Relaxed structures: Fm-3m Cu(100) on P42/nmc ZrO2(001)

2 cells of Cu(100) on 1 of ZrO2(001), with [010] along [100]; the film is strained by +0.7% and +0.7% in the plane and −1.0% along its normal. The learned potential PET-MAD placed the film on the substrate, for up to three pairs of terminations. DFT then relaxed up to 6 Å on each side of the interface, with the rest of the substrate held and the rest of the film rigid, and the same atoms of each slab alone.

The interface (14 Cu, 14 O and 7 Zr atoms), relaxed in r2SCAN+rVV10:
35
Lattice="3.5958 0 0 0 3.5958 0 0 0 43.2" pbc="T T F"
O 1.779 0.008 6.77
Zr 1.781 1.804 7.717
O 3.58 1.808 8.655
O 1.781 0.009 9.387
Zr 3.577 0.001 10.357
O 3.589 1.799 11.362
O 1.796 0 11.967
Zr 1.798 1.798 12.976
O 0 1.798 14.018
O 1.798 0 14.536
Zr 0 0 15.577
O 0 1.798 16.618
O 1.798 0 17.137
Zr 1.798 1.798 18.178
O 3.593 1.816 19.197
O 1.791 0.027 19.778
Zr 3.594 0.041 20.791
O 3.525 1.839 21.78
O 1.708 0.042 22.454
Zr 1.706 1.841 23.402
O 3.504 1.873 24.367
Cu 0.808 0.976 26.044
Cu 2.575 2.816 26.039
Cu 2.58 0.992 27.77
Cu 0.799 2.805 27.771
Cu 0.781 1.008 29.532
Cu 2.595 2.792 29.533
Cu 2.586 1.002 31.282
Cu 0.788 2.799 31.282
Cu 0.788 1.002 33.016
Cu 2.586 2.8 33.016
Cu 2.584 1.001 34.777
Cu 0.786 2.799 34.777
Cu 0.785 1 36.476
Cu 2.583 2.798 36.476

The slab of P42/nmc ZrO2(001) alone (14 O and 7 Zr atoms), relaxed in r2SCAN+rVV10:
21
Lattice="3.5958 0 0 0 3.5958 0 0 0 30.72" pbc="T T F"
O 1.779 0.008 6.553
Zr 1.781 1.804 7.501
O 3.58 1.808 8.438
O 1.781 0.009 9.17
Zr 3.577 0.001 10.14
O 3.589 1.799 11.146
O 1.796 0 11.75
Zr 1.798 1.798 12.76
O 0 1.798 13.801
O 1.798 0 14.319
Zr 0 0 15.361
O 0 1.798 16.402
O 1.798 0 16.92
Zr 1.798 1.798 17.961
O 3.595 1.799 18.977
O 1.793 0.002 19.574
Zr 3.591 0.003 20.578
O 3.57 1.8 21.553
O 1.772 0.002 22.284
Zr 1.782 1.8 23.221
O 3.577 1.801 24.161

The strained slab of Fm-3m Cu(100) alone (14 Cu atoms), relaxed in r2SCAN+rVV10:
14
Lattice="3.5958 0 0 0 3.5958 0 0 0 24" pbc="T T F"
Cu 0.768 1.025 6.806
Cu 2.565 2.825 6.806
Cu 2.566 1.029 8.508
Cu 0.769 2.826 8.508
Cu 0.769 1.029 10.266
Cu 2.567 2.826 10.268
Cu 2.568 1.028 12.001
Cu 0.77 2.826 12.001
Cu 0.77 1.029 13.734
Cu 2.568 2.827 13.734
Cu 2.565 1.027 15.496
Cu 0.767 2.825 15.496
Cu 0.767 1.026 17.195
Cu 2.565 2.824 17.195
